Relaxed structures from a DFT study of one K atom on free-standing monolayer 1H-MoS2 with a vacancy of one Mo and three of its S neighbours (cut from the upper face)

They can include metastable forms and reference structures, such as a clean host or a free molecule. Learned potentials proposed many of the starting structures, and made any amorphous part.

A slab (KMo26S51, net moment 1 μB), relaxed in r2SCAN+rVV10:
78
Lattice="14.2758 8.2421 0 -14.2758 8.2421 0 0 0 17" pbc="T T F"
S -1.631 4.61 6.169
S 1.619 4.615 6.18
S -0.011 7.349 6.241
S 9.487 7.311 6.207
S -11.109 9.963 6.245
S 11.09 10.048 6.157
S 0.047 1.726 6.309
S -4.791 4.546 6.289
S 4.754 4.551 6.268
S -9.567 7.28 6.298
S -6.369 7.291 6.303
S -3.205 7.312 6.275
S 3.179 7.33 6.273
S 6.327 7.315 6.278
S -7.949 10.042 6.285
S -4.778 10.043 6.29
S -1.603 10.06 6.289
S 1.58 10.069 6.287
S 4.752 10.076 6.303
S 7.919 10.068 6.296
S -6.353 12.793 6.273
S -3.14 12.777 6.26
S 0.029 12.813 6.271
S 6.309 12.809 6.329
S 3.129 12.853 6.32
S -1.266 15.657 6.781
Mo -1.543 2.76 7.611
Mo 1.537 2.801 7.659
Mo -0.008 5.481 7.749
Mo 11.095 8.195 7.678
Mo -3.181 5.466 7.815
Mo 3.165 5.484 7.813
Mo 6.335 5.477 7.826
Mo -7.956 8.216 7.849
Mo -1.603 8.219 7.823
Mo 1.578 8.226 7.825
Mo 4.752 8.232 7.847
Mo 7.928 8.218 7.827
Mo 9.552 10.945 7.818
Mo -9.549 10.965 7.819
Mo -6.361 10.965 7.839
Mo -0.013 10.966 7.848
Mo -4.741 13.725 7.803
Mo -1.589 13.657 7.814
Mo -6.358 5.465 7.867
Mo -11.116 8.201 7.869
Mo -4.777 8.215 7.851
Mo -3.194 10.961 7.85
Mo 3.155 10.981 7.853
Mo 6.339 10.972 7.869
Mo 1.516 13.716 7.88
Mo 4.713 13.734 7.881
S 1.196 15.789 8.854
S -2.948 1.717 9.277
S 3.015 1.852 9.334
S -1.534 4.482 9.293
S 1.517 4.533 9.319
S 9.592 7.321 9.331
S -4.734 4.524 9.388
S 4.739 4.553 9.374
S -9.569 7.348 9.426
S -6.363 7.304 9.413
S -3.175 7.283 9.388
S -0.014 7.277 9.351
S 3.157 7.298 9.386
S 6.349 7.305 9.391
S -4.781 10.05 9.405
S -1.602 10.037 9.396
S 1.57 10.042 9.396
S 7.969 10.04 9.391
S -7.969 10.063 9.388
S 4.744 10.057 9.415
S -6.336 12.818 9.369
S -3.187 12.828 9.389
S -0.06 12.819 9.429
S 3.083 12.82 9.42
S 6.323 12.803 9.427
K 0.062 1.839 10.843

A slab (KMo26S51, net moment 1 μB), relaxed in r2SCAN+rVV10:
78
Lattice="14.2758 8.2421 0 -14.2758 8.2421 0 0 0 17" pbc="T T F"
S -3.199 1.848 5.789
S -1.629 4.611 5.818
S 1.613 4.62 5.836
S 9.488 7.347 5.834
S -4.792 4.58 5.913
S 4.751 4.581 5.907
S 7.923 4.584 5.902
S -9.564 7.314 5.923
S -6.365 7.325 5.925
S -3.198 7.338 5.903
S 6.322 7.342 5.906
S -0.012 7.356 5.884
S 3.171 7.352 5.908
S -11.106 10.008 5.896
S -7.946 10.078 5.917
S -4.775 10.073 5.916
S -1.601 10.083 5.917
S 1.575 10.09 5.917
S 4.742 10.1 5.928
S 7.91 10.095 5.917
S -3.145 12.804 5.882
S 0.026 12.837 5.892
S 6.31 12.835 5.946
S 3.133 12.879 5.938
S 0.053 1.695 6.078
S -1.291 15.674 6.382
Mo -1.583 2.765 7.28
Mo 1.562 2.823 7.342
Mo 11.089 8.25 7.308
Mo -4.741 2.737 7.446
Mo -3.183 5.495 7.445
Mo -0.011 5.492 7.402
Mo 9.536 5.516 7.429
Mo -1.595 13.687 7.431
Mo 4.74 2.754 7.463
Mo -6.361 5.497 7.487
Mo 3.161 5.513 7.455
Mo 6.336 5.509 7.457
Mo -11.112 8.239 7.493
Mo -7.947 8.25 7.475
Mo -4.773 8.244 7.476
Mo -1.603 8.243 7.456
Mo 1.575 8.249 7.46
Mo 7.923 8.248 7.452
Mo 4.747 8.259 7.476
Mo -6.355 10.997 7.469
Mo -3.192 10.99 7.476
Mo -0.015 10.994 7.475
Mo 3.15 11.009 7.48
Mo 6.332 10.999 7.489
Mo 1.515 13.747 7.489
Mo 4.717 13.757 7.498
S -13.074 7.563 8.507
S -3.004 1.755 8.925
S -1.557 4.504 8.935
S 3.05 1.881 8.994
S -4.743 4.559 9.014
S 1.527 4.567 8.976
S 4.745 4.589 9.012
S 7.945 4.61 8.998
S -6.356 7.333 9.037
S -3.175 7.311 9.018
S -0.018 7.301 8.99
S 3.155 7.33 9.023
S 6.348 7.336 9.02
S -9.549 7.364 9.042
S 9.592 7.357 8.954
S -7.952 10.092 9.022
S -4.775 10.079 9.032
S -1.601 10.067 9.024
S 1.566 10.072 9.025
S 4.739 10.087 9.04
S 7.955 10.07 9.016
S 6.324 12.829 9.046
S -3.184 12.859 9.012
S -0.061 12.857 9.049
S 3.079 12.857 9.04
K -11.699 7.816 11.211

A slab (KMo26S51, net moment 1 μB), relaxed in r2SCAN+rVV10:
78
Lattice="14.2758 8.2421 0 -14.2758 8.2421 0 0 0 17" pbc="T T F"
S -3.166 1.861 6.158
S -1.597 4.618 6.207
S 7.896 4.583 6.241
S 9.458 7.356 6.169
S -3.197 12.78 6.18
S 0.083 12.886 6.243
S -7.947 4.622 6.328
S -4.769 4.598 6.296
S 1.63 4.578 6.26
S 4.752 4.606 6.289
S -6.359 7.337 6.302
S -9.576 7.354 6.319
S -3.181 7.353 6.278
S 0.01 7.353 6.273
S 3.18 7.364 6.289
S 6.331 7.367 6.275
S -11.092 10.058 6.271
S -7.94 10.088 6.286
S -4.768 10.072 6.273
S -1.574 10.097 6.267
S 1.595 10.111 6.285
S 4.767 10.118 6.303
S 7.934 10.124 6.289
S 3.177 12.893 6.297
S -1.48 15.586 6.309
S 0.073 1.515 6.78
Mo 11.105 8.203 7.611
Mo -1.559 2.784 7.679
Mo 9.515 5.514 7.748
Mo -1.665 13.758 7.658
Mo -4.713 2.745 7.818
Mo 1.644 2.795 7.813
Mo 4.763 2.776 7.848
Mo -3.162 5.514 7.827
Mo 0.009 5.491 7.803
Mo 3.176 5.533 7.85
Mo 6.347 5.527 7.823
Mo -4.762 8.259 7.846
Mo -1.585 8.266 7.826
Mo 1.59 8.274 7.838
Mo 7.942 8.27 7.815
Mo -6.344 11.01 7.824
Mo -3.176 11.007 7.812
Mo -0.005 11.034 7.818
Mo 3.172 11.031 7.848
Mo -9.546 5.542 7.88
Mo -6.342 5.514 7.868
Mo -11.13 8.319 7.88
Mo -7.941 8.267 7.852
Mo 4.763 8.278 7.85
Mo 6.354 11.022 7.867
Mo 1.603 13.774 7.868
S -13.085 7.559 8.854
S -1.554 4.522 9.331
S 9.617 7.335 9.293
S 11.306 9.942 9.278
S -3.176 12.91 9.319
S -0.107 12.952 9.334
S 3.134 1.89 9.428
S -7.936 4.612 9.427
S -4.72 4.569 9.39
S 1.563 4.594 9.389
S 4.773 4.616 9.395
S 7.957 4.621 9.35
S -3.161 7.339 9.391
S -0.003 7.326 9.369
S -9.57 7.41 9.419
S -6.347 7.353 9.414
S 3.172 7.364 9.405
S 6.371 7.356 9.387
S -7.921 10.109 9.395
S -4.752 10.107 9.386
S -1.583 10.109 9.374
S 1.567 10.118 9.387
S 4.759 10.106 9.413
S 7.981 10.085 9.388
S 3.117 12.862 9.425
K -1.568 15.521 10.842

A slab (KMo26S51, net moment 1 μB), relaxed in r2SCAN+rVV10:
78
Lattice="14.2758 8.2421 0 -14.2758 8.2421 0 0 0 17" pbc="T T F"
K 1.352 15.63 6.159
S -3.197 1.852 7.545
S -1.607 4.592 7.594
S 7.912 4.573 7.64
S 9.478 7.347 7.576
S -3.176 12.777 7.596
S -7.953 4.598 7.721
S -4.78 4.586 7.678
S 1.624 4.552 7.651
S 4.75 4.573 7.677
S -9.587 7.311 7.719
S -6.365 7.32 7.688
S -3.183 7.336 7.66
S 0.006 7.326 7.659
S 3.178 7.334 7.675
S 6.332 7.339 7.661
S -11.116 9.999 7.677
S -7.943 10.068 7.675
S -4.767 10.06 7.662
S -1.571 10.084 7.662
S 1.597 10.086 7.676
S 4.761 10.093 7.692
S 7.921 10.101 7.675
S 0.091 12.89 7.672
S 3.172 12.883 7.712
S -1.449 15.58 7.819
S 0.067 1.534 8.128
Mo 11.095 8.242 9.037
Mo -1.6 2.754 9.07
Mo -1.649 13.706 9.118
Mo -4.731 2.737 9.206
Mo 4.755 2.743 9.237
Mo 1.634 2.776 9.21
Mo -3.169 5.497 9.21
Mo 0.002 5.464 9.191
Mo 3.172 5.504 9.237
Mo 6.346 5.502 9.211
Mo 9.529 5.504 9.158
Mo -7.944 8.248 9.24
Mo -4.764 8.241 9.229
Mo -1.588 8.244 9.21
Mo 1.588 8.246 9.224
Mo 4.762 8.25 9.235
Mo 7.938 8.246 9.203
Mo -6.345 10.992 9.213
Mo -3.179 10.99 9.209
Mo 0.009 11.009 9.218
Mo 3.171 10.999 9.244
Mo -9.538 5.509 9.288
Mo -6.347 5.497 9.254
Mo -11.136 8.26 9.304
Mo 6.348 10.997 9.256
Mo 1.624 13.769 9.317
S 1.219 15.762 10.345
S -1.568 4.498 10.715
S 7.956 4.603 10.744
S 9.609 7.337 10.691
S 11.258 9.964 10.687
S -3.184 12.869 10.74
S 3.124 1.869 10.829
S -7.925 4.581 10.825
S -4.728 4.559 10.778
S 1.557 4.573 10.781
S 4.77 4.586 10.781
S -6.347 7.336 10.8
S -3.164 7.321 10.774
S -0.008 7.301 10.754
S 3.171 7.334 10.79
S 6.368 7.329 10.775
S -9.552 7.38 10.825
S -7.925 10.089 10.783
S -4.757 10.084 10.776
S -1.581 10.083 10.764
S 1.57 10.08 10.782
S 4.759 10.073 10.803
S 7.97 10.063 10.777
S 3.138 12.818 10.841
S -0.095 12.895 10.761

A slab (KMo26S51, net moment 1 μB), relaxed in r2SCAN+rVV10:
78
Lattice="14.2758 8.2421 0 -14.2758 8.2421 0 0 0 17" pbc="T T F"
K 1.412 2.659 5.707
S 11.085 10.071 8.036
S -1.623 4.596 8.056
S 1.619 4.625 8.077
S 4.764 4.568 8.133
S -3.193 7.324 8.142
S -0.009 7.347 8.123
S 3.183 7.344 8.142
S 6.335 7.331 8.14
S 9.497 7.33 8.077
S -11.093 9.984 8.119
S -7.928 10.055 8.146
S -6.338 12.812 8.137
S -3.132 12.794 8.128
S 0.035 12.828 8.138
S -4.787 4.563 8.153
S -9.56 7.296 8.165
S -6.359 7.307 8.163
S -4.763 10.058 8.153
S -1.594 10.071 8.157
S 1.584 10.076 8.153
S 4.756 10.088 8.164
S 7.918 10.081 8.158
S 6.315 12.823 8.189
S 3.142 12.864 8.179
S 0.048 1.706 8.259
S -1.286 15.666 8.65
Mo -1.576 2.755 9.525
Mo 1.584 2.806 9.58
Mo -0.007 5.481 9.638
Mo 11.088 8.232 9.56
Mo -6.353 5.482 9.727
Mo -3.174 5.479 9.682
Mo 3.175 5.5 9.684
Mo 6.345 5.493 9.687
Mo -11.113 8.214 9.74
Mo -7.943 8.232 9.71
Mo -4.768 8.228 9.713
Mo -1.597 8.231 9.694
Mo 1.583 8.235 9.695
Mo 4.758 8.245 9.709
Mo 7.931 8.233 9.692
Mo -9.523 10.977 9.682
Mo -6.347 10.981 9.701
Mo -3.185 10.975 9.716
Mo -0.004 10.979 9.714
Mo 3.161 10.991 9.714
Mo 6.341 10.987 9.729
Mo 9.541 10.965 9.686
Mo -4.731 13.744 9.672
Mo -1.582 13.666 9.684
Mo 1.531 13.731 9.737
Mo 4.723 13.746 9.742
S -13.078 7.563 10.676
S -2.998 1.748 11.167
S 3.063 1.862 11.212
S -1.547 4.495 11.176
S 1.54 4.552 11.207
S 4.754 4.566 11.239
S 7.948 4.592 11.233
S -0.01 7.289 11.227
S 9.591 7.34 11.203
S -4.735 4.545 11.254
S -6.354 7.319 11.276
S -3.171 7.296 11.255
S 3.167 7.313 11.256
S 6.354 7.317 11.255
S -9.559 7.362 11.29
S -7.949 10.076 11.252
S -4.771 10.063 11.27
S -1.593 10.053 11.264
S 1.578 10.055 11.262
S 4.749 10.071 11.278
S 7.961 10.056 11.256
S -3.179 12.841 11.258
S -0.045 12.835 11.293
S 3.092 12.833 11.28
S 6.33 12.818 11.289

A slab (KMo26S51, net moment 1 μB), relaxed in r2SCAN+rVV10:
78
Lattice="14.2758 8.2421 0 -14.2758 8.2421 0 0 0 17" pbc="T T F"
K -1.154 1.078 5.794
S 9.464 7.325 7.947
S -1.601 4.595 7.985
S 1.625 4.551 8.043
S -3.187 7.33 8.05
S 0.005 7.322 8.049
S 6.331 7.335 8.045
S -11.099 10.032 8.046
S -4.768 10.053 8.046
S -1.58 10.065 8.041
S 11.086 10.081 7.952
S -6.367 12.803 8.021
S -3.17 12.761 7.973
S 0.056 12.837 8.009
S -7.96 4.598 8.091
S -4.781 4.585 8.062
S 4.754 4.578 8.063
S -9.582 7.33 8.087
S -6.366 7.318 8.069
S 3.178 7.33 8.06
S -7.939 10.065 8.059
S 1.594 10.071 8.051
S 4.761 10.085 8.066
S 7.921 10.097 8.054
S 3.162 12.858 8.062
S -1.499 15.537 8.092
S 0.063 1.51 8.589
Mo 11.084 8.184 9.412
Mo -1.578 2.78 9.481
Mo -4.748 13.735 9.531
Mo -1.634 13.708 9.478
Mo -4.737 2.735 9.586
Mo 1.655 2.776 9.606
Mo -6.354 5.495 9.632
Mo -3.172 5.494 9.6
Mo 0.003 5.466 9.584
Mo 3.177 5.505 9.626
Mo 6.349 5.5 9.596
Mo -7.945 8.242 9.621
Mo -4.768 8.236 9.616
Mo -1.59 8.237 9.599
Mo 1.589 8.241 9.609
Mo 4.762 8.249 9.617
Mo 7.94 8.241 9.582
Mo -9.513 10.99 9.619
Mo -6.343 10.986 9.599
Mo -3.178 10.982 9.59
Mo -0.001 10.994 9.587
Mo 3.169 10.996 9.612
Mo 6.343 10.995 9.628
Mo 1.574 13.735 9.622
Mo 4.715 13.757 9.642
Mo -11.134 8.288 9.65
S 1.155 15.779 10.529
S 11.254 9.943 11.05
S -1.568 4.515 11.122
S 7.962 4.596 11.127
S -0.006 7.304 11.145
S 9.608 7.315 11.078
S -1.583 10.079 11.149
S -3.171 12.874 11.107
S -0.089 12.891 11.12
S 3.142 1.855 11.206
S -4.738 4.552 11.16
S 1.564 4.576 11.173
S 4.776 4.588 11.169
S -6.354 7.328 11.183
S -3.17 7.317 11.163
S 3.174 7.336 11.177
S 6.371 7.33 11.157
S -9.577 7.377 11.188
S -7.921 10.082 11.167
S -4.755 10.081 11.161
S 1.571 10.082 11.158
S 4.755 10.079 11.179
S 7.966 10.062 11.154
S 3.097 12.834 11.184
S 6.325 12.828 11.188

A slab (KMo26S51, net moment 1 μB), relaxed in r2SCAN+rVV10:
78
Lattice="14.2758 8.2421 0 -14.2758 8.2421 0 0 0 17" pbc="T T F"
S -3.201 1.848 6.677
S 3.182 1.842 6.659
S -1.621 4.632 6.71
S 1.612 4.654 6.695
S -12.671 7.315 6.694
S -9.42 7.312 6.66
S 9.454 7.33 6.709
S 3.233 12.745 6.66
S -3.224 12.76 6.694
S -0.004 12.807 6.658
S -7.879 4.549 6.764
S -4.754 4.571 6.798
S 4.748 4.578 6.792
S 7.892 4.565 6.785
S -6.321 7.32 6.794
S -3.179 7.35 6.802
S 6.321 7.32 6.802
S -0.007 7.367 6.786
S 3.172 7.358 6.8
S -7.949 10.084 6.783
S -4.786 10.058 6.799
S -1.59 10.083 6.792
S 1.568 10.083 6.783
S 4.776 10.057 6.793
S 7.94 10.074 6.798
S 0.013 1.644 7.077
S -1.418 15.651 7.074
Mo -11.062 8.16 8.095
Mo 1.677 13.741 8.094
Mo -1.601 2.798 8.182
Mo 1.569 2.833 8.166
Mo 11.052 8.23 8.181
Mo -1.669 13.709 8.165
Mo -4.726 2.729 8.338
Mo 4.708 2.725 8.315
Mo -9.509 5.49 8.254
Mo -6.335 5.488 8.348
Mo -3.168 5.507 8.344
Mo -0.004 5.495 8.296
Mo 3.16 5.513 8.339
Mo 9.516 5.498 8.295
Mo -7.937 8.234 8.319
Mo 7.923 8.233 8.344
Mo -3.194 10.992 8.339
Mo -0.006 11.045 8.314
Mo 3.176 11 8.319
Mo 6.356 10.985 8.348
Mo 6.325 5.488 8.355
Mo -4.765 8.243 8.366
Mo 4.755 8.248 8.366
Mo -1.591 8.263 8.355
Mo 1.58 8.266 8.351
Mo -6.369 10.983 8.351
S -2.98 1.72 9.824
S -1.553 4.527 9.843
S 1.548 4.535 9.845
S -9.61 7.307 9.8
S 9.579 7.323 9.842
S -11.322 9.91 9.757
S -3.153 12.876 9.844
S 3.142 12.911 9.8
S 0.032 13.092 9.757
S 4.718 4.546 9.892
S -7.957 4.594 9.873
S -4.738 4.56 9.899
S 7.94 4.588 9.886
S -6.371 7.323 9.906
S -3.168 7.329 9.917
S -0.004 7.314 9.887
S 3.157 7.333 9.914
S 6.345 7.321 9.917
S -7.988 10.059 9.885
S -4.772 10.084 9.913
S -1.578 10.126 9.892
S 1.57 10.131 9.885
S 4.749 10.098 9.906
S 7.958 10.066 9.899
K -14.194 8.194 10.342
